Relaxed point defects in SiZn2AlPSe4 (I-4)

Each is one defect in a periodic cell, named by the atoms that it adds and removes. Nearby atoms may have rearranged, and its site needn't be the most stable one. Unless it was free, the lattice is the bulk crystal's, which may come from another functional.

One Se vacancy (Al16P16Se63Si16Zn32, charge +2), relaxed in r2SCAN:
143
Lattice="10.8384 0 0 0 10.8384 0 2.7096 2.7096 27.6397" pbc="T T T"
Zn 2.72 8.095 0
P 1.296 1.283 1.215
P 6.669 1.349 1.313
P 4.166 4.013 1.269
P 9.59 4.073 1.318
P 1.24 6.753 1.316
P 6.69 6.774 1.304
P 4.161 9.45 1.298
P 9.573 9.442 1.288
Si 10.549 2.36 2.252
Zn 3.02 5.701 2.339
Zn 8.088 10.775 2.548
Si 5.403 2.693 2.617
Zn 8.059 5.372 2.596
Si 5.451 8.149 2.614
Si 10.845 8.133 2.609
Zn 2.726 10.797 2.589
Se 3.91 1.619 3.998
Se 9.457 1.555 4.001
Se 6.805 3.838 4.032
Se 4.05 7.005 4.048
Se 9.41 6.953 3.968
Se 1.414 9.264 4.02
Se 6.801 9.335 4.048
Zn 5.431 5.406 5.379
Zn 10.869 10.788 5.378
Zn 5.362 10.915 5.353
Zn 10.533 5.845 5.786
Se 6.84 1.441 6.748
Se 1.412 1.452 6.714
Se 9.378 4.016 6.747
Se 3.96 4.027 6.75
Se 6.844 6.841 6.764
Se 1.482 6.952 6.823
Se 9.41 9.429 6.777
Se 3.984 9.461 6.755
Al 5.405 2.735 8.218
Al 10.846 2.725 8.226
Al 5.413 8.158 8.224
Al 2.706 10.883 8.212
Al 8.109 10.859 8.22
Al 2.719 5.429 8.257
Al 8.096 5.438 8.26
Al 10.839 8.207 8.307
Se 9.533 1.307 9.642
Se 4.128 1.3 9.653
Se 6.694 4.148 9.676
Se 1.286 4.152 9.666
Se 4.128 6.73 9.669
Se 9.543 6.714 9.678
Se 1.304 9.638 9.701
Se 6.708 9.576 9.662
Zn 2.709 2.708 11.115
Zn 8.121 2.715 11.118
Zn 8.112 8.137 11.121
Zn 2.713 8.159 11.117
Se 6.601 1.335 12.421
Se 12.019 1.338 12.422
Se 4.235 4.086 12.42
Se 9.658 4.087 12.418
Se 6.599 6.752 12.426
Se 12.029 6.765 12.412
Se 4.25 9.515 12.428
Se 9.655 9.506 12.419
Si 5.42 2.712 13.839
Si 10.841 2.715 13.84
Zn 2.718 5.432 13.824
Zn 8.139 5.426 13.826
Si 5.425 8.133 13.844
Si 10.843 8.133 13.835
Zn 2.719 10.849 13.826
Zn 8.136 10.847 13.827
Se 4.047 1.525 15.241
Se 9.467 1.525 15.239
Se 6.804 3.901 15.23
Se 12.224 3.905 15.23
Se 4.048 6.945 15.241
Se 9.471 6.944 15.236
Se 6.808 9.32 15.237
Se 12.223 9.321 15.229
Zn 5.429 5.42 16.581
Zn 10.851 5.422 16.583
Zn 5.431 10.84 16.582
Zn 10.85 10.84 16.581
Se 3.996 3.996 17.989
Se 9.416 3.998 17.988
Se 6.863 6.834 17.992
Se 12.285 6.835 17.993
Se 3.997 9.417 17.99
Se 9.417 9.417 17.989
Se 6.864 12.253 17.994
Se 12.283 12.252 17.993
Al 5.426 2.704 19.432
Al 10.846 2.705 19.43
Al 2.718 5.409 19.433
Al 8.135 5.41 19.432
Al 5.427 8.123 19.432
Al 10.846 8.123 19.431
Al 2.717 10.828 19.434
Al 8.137 10.83 19.433
Se 6.707 4.145 20.893
Se 12.126 4.145 20.894
Se 4.149 6.673 20.891
Se 9.57 6.672 20.889
Se 6.711 9.561 20.894
Se 12.125 9.564 20.895
Se 4.147 12.094 20.891
Se 9.569 12.095 20.889
Zn 2.71 2.692 22.245
Zn 8.131 2.691 22.244
Zn 2.715 8.112 22.243
Zn 8.139 8.109 22.244
Se 4.262 4.074 23.624
Se 9.671 4.086 23.624
Se 6.612 6.713 23.632
Se 12.017 6.713 23.614
Se 4.267 9.497 23.613
Se 9.676 9.498 23.634
Se 6.605 12.128 23.619
Se 12.008 12.138 23.623
Si 5.433 2.676 25.009
Si 10.831 2.687 25.015
Zn 2.711 5.388 25.019
Si 5.437 8.111 25.009
Si 10.86 8.107 25.011
Zn 2.713 10.803 25.013
Zn 8.145 5.397 25.053
Zn 8.139 10.822 25.05
P 6.765 3.952 26.33
P 12.184 3.951 26.328
P 4.089 6.828 26.307
P 9.531 6.843 26.347
P 6.767 9.377 26.337
P 12.19 9.378 26.335
P 4.103 12.211 26.309
P 9.508 12.256 26.345
Zn 5.428 5.412 27.581
Zn 10.823 5.363 27.63
Si 2.743 8.102 27.579
Si 8.148 8.116 27.614
Zn 10.84 10.806 27.627
Si 2.705 13.46 27.56
Si 8.13 13.525 27.622

One Se vacancy (Al16P16Se63Si16Zn32, charge -2), loosely relaxed in r2SCAN:
143
Lattice="10.8384 0 0 0 10.8384 0 2.7096 2.7096 27.6397" pbc="T T T"
Zn 2.722 2.695 0.003
Zn 8.142 2.699 0.001
Si 0.008 5.405 0.005
Si 5.427 5.403 0.008
Zn 2.72 8.117 0.001
Zn 8.141 8.118 0.004
Si 0.01 10.825 0.01
Si 5.428 10.826 0.007
P 1.279 1.358 1.299
P 6.696 1.362 1.295
P 4.165 4.03 1.302
P 9.585 4.034 1.3
P 1.274 6.779 1.295
P 6.697 6.777 1.295
P 4.165 9.451 1.298
P 9.586 9.451 1.303
Si 5.436 2.695 2.614
Si 10.855 2.696 2.61
Zn 2.719 5.404 2.563
Zn 8.141 5.407 2.568
Si 5.435 8.113 2.606
Si 10.856 8.114 2.615
Zn 2.724 10.823 2.569
Zn 8.142 10.828 2.565
Se 4.045 1.517 4.011
Se 9.459 1.524 4.007
Se 1.427 3.853 4.004
Se 6.839 3.861 4.008
Se 4.038 6.941 4
Se 9.463 6.936 4.01
Se 1.423 9.273 4.012
Se 6.848 9.268 3.997
Zn 5.442 5.409 5.374
Zn 10.869 5.392 5.378
Zn 5.457 10.807 5.373
Zn 10.859 10.816 5.378
Se 1.463 1.386 6.741
Se 6.947 1.374 6.701
Se 4.033 3.973 6.744
Se 4.015 9.367 6.715
Se 9.464 3.974 6.783
Se 1.484 6.745 6.8
Se 6.898 6.809 6.751
Se 9.457 9.373 6.766
Al 5.503 2.678 8.165
Al 8.184 5.403 8.231
Al 5.437 8.086 8.208
Al 10.91 8.097 8.234
Al 2.78 10.816 8.192
Al 8.182 10.806 8.22
Al 10.909 2.681 8.261
Al 2.738 5.302 8.295
Se 4.27 1.21 9.55
Se 6.754 4.119 9.636
Se 6.747 9.519 9.626
Se 1.354 9.554 9.64
Se 9.575 1.26 9.673
Se 1.435 3.932 9.741
Se 4.153 6.671 9.655
Se 9.608 6.671 9.672
Zn 8.172 2.727 11.14
Zn 8.161 8.124 11.089
Zn 2.802 8.164 11.131
Zn 2.756 2.105 11.359
Se 6.601 1.389 12.443
Se 4.151 4.043 12.366
Se 6.679 6.715 12.42
Se 12.021 6.81 12.403
Se 9.626 9.615 12.375
Se 9.73 3.977 12.513
Se 4.233 9.533 12.464
Zn 1.772 11.729 13.17
Si 5.395 8.13 13.741
Si 5.367 2.774 13.833
Zn 2.657 5.37 13.818
Zn 8.234 5.411 13.811
Si 10.879 8.264 13.765
Zn 8.091 10.884 13.886
Si 10.856 2.491 13.984
Se 12.243 9.713 14.889
Se 3.941 1.583 15.114
Se 6.791 3.959 15.225
Se 3.997 6.951 15.183
Se 9.507 7.079 15.199
Se 6.743 9.305 15.221
Se 12.164 3.957 15.329
Se 9.245 1.551 15.44
Zn 5.3 10.896 16.388
Zn 5.374 5.454 16.504
Zn 10.831 5.521 16.533
Zn 10.762 10.831 16.488
Se 3.971 4.035 17.995
Se 9.396 4.077 17.996
Se 6.805 6.848 18.004
Se 12.252 6.905 18.017
Se 9.406 9.416 18.014
Se 3.968 9.466 17.976
Se 6.765 12.244 17.981
Se 12.216 12.244 17.988
Al 5.386 2.722 19.423
Al 10.818 2.743 19.404
Al 8.093 5.445 19.441
Al 2.695 5.453 19.421
Al 5.388 8.175 19.414
Al 2.68 10.857 19.421
Al 8.096 10.863 19.398
Al 10.821 8.155 19.472
Se 6.674 4.159 20.898
Se 12.108 4.173 20.886
Se 4.125 6.716 20.889
Se 9.53 6.696 20.916
Se 6.691 9.592 20.891
Se 12.111 9.601 20.925
Se 4.109 12.117 20.896
Se 9.529 12.132 20.864
Zn 2.689 2.719 22.258
Zn 8.11 2.714 22.254
Zn 2.696 8.138 22.27
Zn 8.106 8.143 22.268
Se 4.242 4.092 23.641
Se 9.661 4.093 23.636
Se 6.592 6.734 23.642
Se 12.01 6.729 23.635
Se 4.249 9.514 23.644
Se 9.662 9.514 23.646
Se 6.591 12.151 23.633
Se 12.009 12.155 23.64
Si 5.419 2.699 25.04
Si 10.833 2.703 25.043
Si 5.418 8.119 25.047
Si 10.84 8.118 25.043
Zn 2.708 5.41 25.073
Zn 8.131 5.41 25.074
Zn 2.71 10.832 25.074
Zn 8.125 10.833 25.073
P 6.764 3.963 26.348
P 12.184 3.961 26.35
P 12.183 9.384 26.349
P 4.086 6.844 26.352
P 9.506 6.848 26.35
P 6.766 9.382 26.351
P 4.086 12.268 26.351
P 9.505 12.266 26.352

One Se vacancy (Al16P16Se63Si16Zn32, charge +1, atomic moments summing to 0.4 μB), relaxed in r2SCAN:
143
Lattice="10.8384 0 0 0 10.8384 0 2.7096 2.7096 27.6397" pbc="T T T"
P 1.277 1.284 1.245
P 6.679 1.344 1.303
P 4.159 4.001 1.263
P 9.586 4.004 1.289
P 1.237 6.75 1.315
P 6.686 6.761 1.299
P 4.159 9.438 1.293
P 9.569 9.44 1.289
Zn 2.984 5.658 2.353
Si 10.839 2.59 2.524
Zn 8.115 5.35 2.533
Si 5.412 2.688 2.604
Si 5.452 8.141 2.604
Si 10.847 8.135 2.608
Zn 2.722 10.81 2.556
Zn 8.141 10.821 2.563
Se 9.446 1.535 4.009
Se 3.918 1.622 3.992
Se 6.82 3.842 4.009
Se 4.039 6.994 4.04
Se 9.405 6.953 3.965
Se 1.416 9.265 4.018
Se 6.805 9.332 4.029
Zn 5.438 5.402 5.331
Zn 10.846 10.83 5.319
Zn 5.362 10.91 5.305
Zn 10.546 5.836 5.743
Se 1.417 1.449 6.72
Se 6.829 1.437 6.74
Se 3.969 4.036 6.747
Se 9.383 4.024 6.746
Se 6.838 6.839 6.757
Se 1.479 6.95 6.82
Se 9.422 9.442 6.772
Se 3.99 9.467 6.751
Al 5.405 2.733 8.203
Al 10.849 2.725 8.21
Al 2.722 5.432 8.244
Al 8.098 5.443 8.244
Al 5.415 8.161 8.208
Al 2.706 10.884 8.201
Al 8.11 10.862 8.201
Al 10.837 8.214 8.29
Se 9.536 1.306 9.637
Se 4.13 1.3 9.653
Se 1.276 4.166 9.658
Se 6.685 4.161 9.668
Se 4.137 6.727 9.664
Se 9.547 6.716 9.672
Se 1.299 9.644 9.7
Se 6.701 9.588 9.656
Zn 2.707 2.724 11.08
Zn 8.123 2.729 11.08
Zn 2.714 8.162 11.084
Zn 8.113 8.151 11.087
Se 6.609 1.35 12.416
Se 12.026 1.354 12.417
Se 4.229 4.086 12.424
Se 9.652 4.087 12.421
Se 6.605 6.768 12.423
Se 12.034 6.777 12.412
Se 4.241 9.512 12.429
Se 9.649 9.507 12.422
Si 5.422 2.716 13.837
Si 10.84 2.718 13.839
Zn 2.714 5.438 13.825
Zn 8.135 5.433 13.825
Si 5.423 8.137 13.844
Si 10.841 8.136 13.835
Zn 2.714 10.856 13.825
Zn 8.132 10.854 13.826
Se 4.049 1.528 15.242
Se 9.468 1.526 15.242
Se 6.803 3.904 15.233
Se 12.221 3.908 15.233
Se 4.05 6.946 15.244
Se 9.469 6.945 15.239
Se 6.805 9.324 15.239
Se 12.221 9.324 15.231
Zn 5.428 5.419 16.59
Zn 10.847 5.422 16.59
Zn 5.428 10.841 16.59
Zn 10.847 10.84 16.59
Se 3.996 3.992 17.99
Se 9.416 3.995 17.991
Se 6.864 6.828 17.996
Se 12.283 6.829 17.997
Se 3.997 9.413 17.992
Se 9.416 9.412 17.99
Se 6.863 12.249 17.997
Se 12.283 12.248 17.997
Al 5.423 2.698 19.44
Al 10.844 2.698 19.439
Al 2.717 5.403 19.44
Al 8.136 5.404 19.441
Al 5.426 8.117 19.439
Al 10.844 8.117 19.44
Al 2.717 10.824 19.442
Al 8.136 10.823 19.439
Se 6.706 4.137 20.89
Se 12.128 4.135 20.891
Se 4.145 6.669 20.888
Se 9.562 6.674 20.89
Se 6.71 9.554 20.891
Se 12.126 9.556 20.891
Se 4.142 12.092 20.892
Se 9.563 12.091 20.888
Zn 2.709 2.687 22.276
Zn 8.129 2.687 22.268
Zn 2.71 8.102 22.265
Zn 8.132 8.108 22.276
Se 4.255 4.072 23.631
Se 9.671 4.074 23.621
Se 6.594 6.707 23.62
Se 12.014 6.706 23.618
Se 4.257 9.489 23.612
Se 9.673 9.498 23.631
Se 6.596 12.121 23.614
Se 12.002 12.124 23.609
Si 5.424 2.667 25.022
Si 10.838 2.676 25.021
Si 5.422 8.099 25.02
Si 10.847 8.099 25.024
Zn 2.703 10.794 25.026
Zn 2.707 5.386 25.056
Zn 8.13 5.388 25.05
Zn 8.132 10.819 25.058
P 6.763 3.943 26.328
P 12.175 3.942 26.332
P 4.085 6.83 26.332
P 9.51 6.829 26.334
P 6.758 9.373 26.334
P 12.183 9.368 26.338
P 4.082 12.216 26.315
P 9.505 12.251 26.343
Zn 5.404 5.371 27.609
Zn 10.831 5.376 27.628
Si 2.707 8.081 27.62
Si 8.139 8.105 27.61
Zn 5.416 10.803 27.637
Zn 10.838 10.802 27.632
Si 2.708 13.486 27.594
Si 8.13 13.52 27.628

One Se vacancy (Al16P16Se63Si16Zn32, charge -1, atomic moments summing to 0.5 μB), relaxed in r2SCAN:
143
Lattice="10.8384 0 0 0 10.8384 0 2.7096 2.7096 27.6397" pbc="T T T"
Zn 2.721 2.696 0.003
Zn 8.14 2.697 0.004
Si 0.007 5.406 0.011
Si 5.429 5.404 0.008
Zn 2.721 8.118 0.004
Zn 8.141 8.117 0.004
Si 0.007 10.823 0.008
Si 5.428 10.824 0.01
P 1.276 1.357 1.3
P 6.695 1.36 1.3
P 4.165 4.03 1.302
P 9.582 4.031 1.305
P 1.277 6.779 1.3
P 6.696 6.778 1.299
P 4.164 9.45 1.305
P 9.585 9.449 1.306
Si 5.432 2.694 2.613
Si 10.854 2.694 2.612
Zn 2.719 5.402 2.563
Zn 8.139 5.406 2.569
Si 5.434 8.111 2.613
Si 10.85 8.108 2.615
Zn 2.719 10.822 2.568
Zn 8.138 10.824 2.564
Se 4.033 1.523 4.013
Se 9.449 1.526 4.009
Se 1.424 3.851 4.014
Se 6.84 3.854 4.014
Se 4.033 6.937 4.01
Se 9.458 6.935 4.023
Se 1.422 9.265 4.015
Se 6.845 9.268 4.011
Zn 10.853 10.813 5.347
Zn 5.431 5.387 5.362
Zn 10.861 5.384 5.369
Zn 5.439 10.81 5.352
Se 4.006 9.375 6.735
Se 1.449 1.378 6.753
Se 6.894 1.37 6.752
Se 4.018 3.956 6.776
Se 9.448 3.966 6.791
Se 1.464 6.739 6.821
Se 6.878 6.794 6.755
Se 9.448 9.379 6.765
Al 5.462 2.663 8.218
Al 10.879 2.66 8.249
Al 8.157 5.388 8.229
Al 5.429 8.079 8.206
Al 10.878 8.09 8.235
Al 2.745 10.799 8.202
Al 8.164 10.791 8.223
Al 2.733 5.309 8.295
Se 4.197 1.194 9.63
Se 6.722 9.519 9.636
Se 9.57 1.24 9.681
Se 6.743 4.106 9.665
Se 4.15 6.66 9.667
Se 9.587 6.653 9.674
Se 1.33 9.537 9.656
Se 1.369 3.966 9.754
Zn 8.178 2.706 11.119
Zn 2.794 8.149 11.109
Zn 8.144 8.11 11.065
Zn 2.705 2.347 11.272
Se 6.595 1.383 12.425
Se 4.148 4.054 12.378
Se 6.657 6.729 12.43
Se 12.018 6.809 12.398
Se 4.228 9.537 12.432
Se 9.622 9.591 12.359
Se 9.753 3.986 12.471
Zn 1.984 11.762 13.363
Si 5.395 2.767 13.823
Zn 2.662 5.423 13.818
Zn 8.236 5.419 13.807
Si 5.388 8.155 13.755
Si 10.882 8.265 13.76
Zn 8.099 10.872 13.843
Si 10.927 2.562 13.915
Se 12.267 9.683 14.915
Se 3.952 1.574 15.102
Se 6.802 3.946 15.214
Se 4.001 6.97 15.19
Se 9.515 7.069 15.188
Se 6.754 9.326 15.212
Se 9.356 1.553 15.32
Se 12.186 3.971 15.304
Zn 5.304 10.867 16.438
Zn 5.38 5.453 16.506
Zn 10.803 10.84 16.511
Zn 10.814 5.51 16.558
Se 6.779 12.243 17.949
Se 3.982 4.034 17.98
Se 9.392 4.058 17.985
Se 6.814 6.846 17.98
Se 12.26 6.894 17.996
Se 9.417 9.426 17.985
Se 3.961 9.452 17.977
Se 12.236 12.253 17.981
Al 5.399 2.72 19.414
Al 10.825 2.739 19.408
Al 2.702 5.449 19.419
Al 8.101 5.448 19.434
Al 5.4 8.165 19.415
Al 2.686 10.857 19.429
Al 8.104 10.86 19.389
Al 10.829 8.155 19.456
Se 6.687 4.153 20.882
Se 12.117 4.168 20.877
Se 4.125 6.719 20.882
Se 9.535 6.705 20.898
Se 6.704 9.586 20.875
Se 12.118 9.589 20.914
Se 4.118 12.124 20.885
Se 9.526 12.134 20.853
Zn 2.693 2.719 22.275
Zn 8.112 2.713 22.274
Zn 2.701 8.135 22.296
Zn 8.112 8.141 22.285
Se 4.247 4.096 23.637
Se 9.665 4.091 23.638
Se 6.59 6.729 23.637
Se 12.007 6.728 23.64
Se 4.253 9.517 23.646
Se 9.668 9.519 23.639
Se 6.591 12.148 23.635
Se 12.008 12.15 23.632
Si 5.42 2.701 25.042
Si 10.839 2.699 25.045
Si 5.422 8.117 25.048
Si 10.837 8.121 25.045
Zn 2.711 5.411 25.075
Zn 8.13 5.41 25.075
Zn 2.709 10.833 25.076
Zn 8.128 10.83 25.075
P 12.184 3.964 26.35
P 12.185 9.383 26.35
P 6.765 3.962 26.35
P 4.085 6.848 26.354
P 9.506 6.846 26.352
P 6.766 9.383 26.352
P 4.087 12.267 26.352
P 9.505 12.265 26.353

One P vacancy (Al16P15Se64Si16Zn32, charge -3), loosely relaxed in r2SCAN:
143
Lattice="10.8384 0 0 0 10.8384 0 2.7096 2.7096 27.6397" pbc="T T T"
Zn 8.186 2.701 -0.001
Si 10.802 5.42 0.002
Si 5.391 10.837 0.036
Si 5.426 5.386 0.052
Si 0.194 0.154 0.243
Zn 2.443 2.38 0.614
P 9.604 9.445 1.229
P 6.702 1.375 1.299
P 4.168 4.018 1.333
P 9.578 4.087 1.301
P 1.263 6.789 1.281
P 6.706 6.781 1.318
P 4.127 9.497 1.326
Zn 2.417 0.281 2.041
Si 0.356 2.668 2.15
Zn 8.227 10.854 2.495
Si 5.449 2.708 2.627
Zn 2.727 5.432 2.567
Zn 8.177 5.439 2.556
Si 5.434 8.169 2.557
Si 10.841 8.156 2.556
Se 9.68 1.601 3.734
Se 1.488 9.384 3.82
Se 4.016 1.566 3.982
Se 6.922 3.848 4.02
Se 1.451 3.927 3.984
Se 4.044 7.008 3.997
Se 9.449 7.025 4.023
Se 6.871 9.318 3.975
Zn 10.897 10.875 5.104
Zn 5.458 5.412 5.169
Zn 10.894 5.436 5.16
Zn 5.426 10.873 5.164
Se 1.434 1.417 6.715
Se 6.859 1.419 6.726
Se 4.027 4.047 6.725
Se 9.453 4.041 6.714
Se 6.848 6.833 6.725
Se 1.434 6.869 6.724
Se 4.028 9.464 6.728
Se 9.475 9.498 6.696
Al 5.439 2.731 8.143
Al 10.86 2.731 8.135
Al 8.156 5.433 8.144
Al 2.726 5.455 8.141
Al 5.438 8.154 8.147
Al 10.857 8.169 8.138
Al 2.728 10.865 8.148
Al 8.163 10.867 8.142
Se 4.151 1.295 9.627
Se 9.576 1.298 9.626
Se 1.299 4.176 9.616
Se 6.722 4.173 9.624
Se 4.15 6.717 9.627
Se 9.573 6.719 9.615
Se 1.298 9.602 9.628
Se 6.733 9.593 9.617
Zn 2.714 2.732 10.979
Zn 8.139 2.729 10.982
Zn 8.141 8.144 10.982
Zn 2.714 8.151 10.981
Se 6.627 1.362 12.397
Se 12.044 1.365 12.399
Se 4.22 4.076 12.411
Se 9.641 4.078 12.411
Se 6.627 6.781 12.395
Se 12.045 6.781 12.398
Se 4.221 9.497 12.408
Se 9.641 9.495 12.412
Si 5.419 2.709 13.811
Si 10.838 2.712 13.814
Zn 2.7 5.42 13.807
Zn 8.121 5.423 13.806
Si 5.42 8.13 13.808
Si 10.839 8.128 13.813
Zn 2.699 10.84 13.804
Zn 8.122 10.842 13.807
Se 4.048 1.513 15.219
Se 9.469 1.514 15.224
Se 6.781 3.904 15.226
Se 12.2 3.905 15.231
Se 4.048 6.936 15.217
Se 9.468 6.934 15.222
Se 6.784 9.321 15.225
Se 12.199 9.324 15.228
Zn 5.398 5.409 16.601
Zn 10.821 5.411 16.61
Zn 5.399 10.821 16.6
Zn 10.817 10.824 16.612
Se 3.961 3.992 17.991
Se 9.396 3.99 18.008
Se 6.831 6.816 18.002
Se 12.245 6.824 18.011
Se 3.972 9.41 18.007
Se 9.392 9.406 18.014
Se 6.826 12.23 18.002
Se 12.25 12.228 18.015
Al 5.386 2.689 19.463
Al 10.82 2.691 19.483
Al 2.687 5.401 19.472
Al 8.107 5.399 19.475
Al 5.4 8.109 19.474
Al 10.816 8.111 19.491
Al 2.69 10.814 19.488
Al 8.104 10.819 19.478
Se 6.682 4.113 20.887
Se 12.124 4.113 20.909
Se 4.1 6.685 20.903
Se 9.502 6.695 20.917
Se 6.698 9.525 20.913
Se 12.138 9.512 20.927
Se 4.088 12.119 20.911
Se 9.504 12.115 20.907
Zn 8.066 2.689 22.407
Zn 2.701 8.075 22.45
Zn 8.082 8.098 22.445
Zn 2.696 2.709 22.453
Se 9.654 9.506 23.648
Se 11.941 12.152 23.626
Se 4.26 4.098 23.677
Se 9.574 4.104 23.652
Se 6.553 6.682 23.696
Se 11.993 6.666 23.681
Se 4.256 9.438 23.719
Se 6.54 12.118 23.658
Si 5.392 2.676 25.137
Si 10.812 2.741 25.091
Si 10.817 8.093 25.073
Zn 8.092 10.818 25.113
Zn 2.687 10.867 25.082
Zn 2.699 5.361 25.206
Zn 8.05 5.362 25.192
Si 5.39 8.026 25.185
P 12.162 9.396 26.309
P 12.194 3.89 26.409
P 9.484 6.828 26.369
P 6.755 9.356 26.393
P 4.022 12.27 26.363
P 9.46 12.278 26.351
P 6.633 3.993 26.487
P 4.093 6.735 26.53
Zn 10.833 10.831 27.631
Zn 5.412 10.867 27.635

One P vacancy (Al16P15Se64Si16Zn32, charge +1), relaxed in r2SCAN:
143
Lattice="10.8384 0 0 0 10.8384 0 2.7096 2.7096 27.6397" pbc="T T T"
Si 5.434 5.443 -0.001
Si 10.82 5.43 0.005
Si 5.441 10.83 0.007
Si 10.823 0.108 0.092
P 6.689 1.366 1.297
P 9.578 4.034 1.269
P 4.183 4.092 1.344
P 1.266 6.793 1.291
P 6.731 6.768 1.31
P 4.2 9.397 1.253
P 9.572 9.495 1.299
Si 10.868 2.59 2.418
Si 5.446 2.704 2.602
Zn 2.681 5.427 2.586
Zn 8.155 5.384 2.589
Si 5.452 8.084 2.61
Si 10.833 8.134 2.574
Zn 8.106 10.814 2.573
Zn 3.056 10.596 2.824
Se 9.464 1.545 3.913
Se 1.395 3.79 3.897
Se 4.004 1.579 4.029
Se 6.842 3.843 4.02
Se 4.013 6.966 4.007
Se 9.455 6.963 3.994
Se 6.818 9.282 4.016
Se 1.365 9.357 3.984
Zn 5.424 5.415 5.328
Zn 10.852 5.364 5.279
Zn 5.432 10.827 5.375
Zn 10.809 10.897 5.363
Se 1.439 1.431 6.74
Se 6.859 1.416 6.739
Se 3.992 4.002 6.729
Se 9.414 3.991 6.721
Se 1.423 6.804 6.702
Se 6.85 6.83 6.728
Se 3.979 9.42 6.744
Se 9.404 9.429 6.722
Al 5.417 2.711 8.195
Al 10.837 2.715 8.198
Al 2.707 5.418 8.184
Al 8.133 5.413 8.181
Al 5.42 8.122 8.194
Al 10.841 8.118 8.166
Al 2.702 10.839 8.201
Al 8.134 10.834 8.2
Se 4.129 1.275 9.638
Se 9.553 1.274 9.64
Se 6.711 4.147 9.63
Se 1.285 4.154 9.635
Se 4.129 6.687 9.632
Se 9.556 6.691 9.619
Se 1.276 9.552 9.625
Se 6.707 9.561 9.635
Zn 2.703 8.124 11.048
Zn 8.133 8.122 11.047
Zn 2.708 2.719 11.052
Zn 8.128 2.711 11.054
Se 6.611 1.342 12.406
Se 12.033 1.345 12.404
Se 4.229 4.078 12.408
Se 9.645 4.078 12.407
Se 6.611 6.762 12.403
Se 12.027 6.761 12.407
Se 4.222 9.494 12.401
Se 9.646 9.494 12.403
Si 5.42 2.71 13.822
Si 10.839 2.71 13.82
Zn 2.709 5.42 13.812
Zn 8.128 5.421 13.813
Si 5.418 8.13 13.816
Si 10.837 8.13 13.821
Zn 2.71 10.838 13.812
Zn 8.129 10.836 13.811
Se 4.043 1.523 15.227
Se 9.461 1.523 15.225
Se 6.791 3.902 15.23
Se 12.212 3.899 15.227
Se 4.043 6.943 15.225
Se 9.462 6.943 15.228
Se 6.792 9.316 15.225
Se 12.21 9.32 15.229
Zn 5.415 5.424 16.577
Zn 10.837 5.421 16.576
Zn 5.419 10.84 16.574
Zn 10.834 10.842 16.577
Se 3.982 4.007 17.999
Se 9.405 4.006 17.999
Se 6.846 6.839 17.999
Se 12.264 6.836 18.001
Se 3.987 9.427 17.998
Se 9.403 9.425 18.001
Se 6.845 12.254 18.001
Se 12.263 12.259 17.998
Al 5.414 2.713 19.442
Al 10.831 2.71 19.447
Al 2.706 5.423 19.448
Al 8.124 5.421 19.443
Al 5.414 8.131 19.445
Al 10.834 8.133 19.445
Al 2.704 10.841 19.442
Al 8.124 10.839 19.449
Se 6.698 4.152 20.902
Se 12.113 4.155 20.902
Se 4.124 6.701 20.909
Se 9.547 6.692 20.901
Se 6.698 9.568 20.906
Se 12.121 9.573 20.904
Se 4.131 12.108 20.899
Se 9.542 12.115 20.911
Zn 2.702 2.712 22.268
Zn 8.11 2.71 22.295
Zn 2.698 8.137 22.299
Zn 8.122 8.127 22.287
Se 4.234 4.113 23.637
Se 6.575 6.726 23.639
Se 11.992 6.744 23.641
Se 9.658 9.536 23.634
Se 12.007 12.167 23.644
Se 9.65 4.101 23.661
Se 4.237 9.532 23.679
Se 6.562 12.165 23.663
Si 5.417 8.118 25.046
Si 10.821 8.14 25.037
Si 5.373 2.714 25.052
Si 10.84 2.712 25.054
Zn 2.677 5.407 25.06
Zn 8.106 5.415 25.076
Zn 8.114 10.837 25.066
Zn 2.69 10.871 25.091
P 9.474 6.869 26.337
P 12.171 9.408 26.348
P 9.497 12.274 26.343
P 6.736 3.945 26.379
P 12.162 4 26.371
P 4.046 6.847 26.352
P 6.748 9.398 26.351
P 4.039 12.346 26.412
Zn 5.613 5.596 27.503
Zn 10.814 5.448 27.625
Zn 5.382 10.839 27.609
Zn 10.836 10.853 27.637
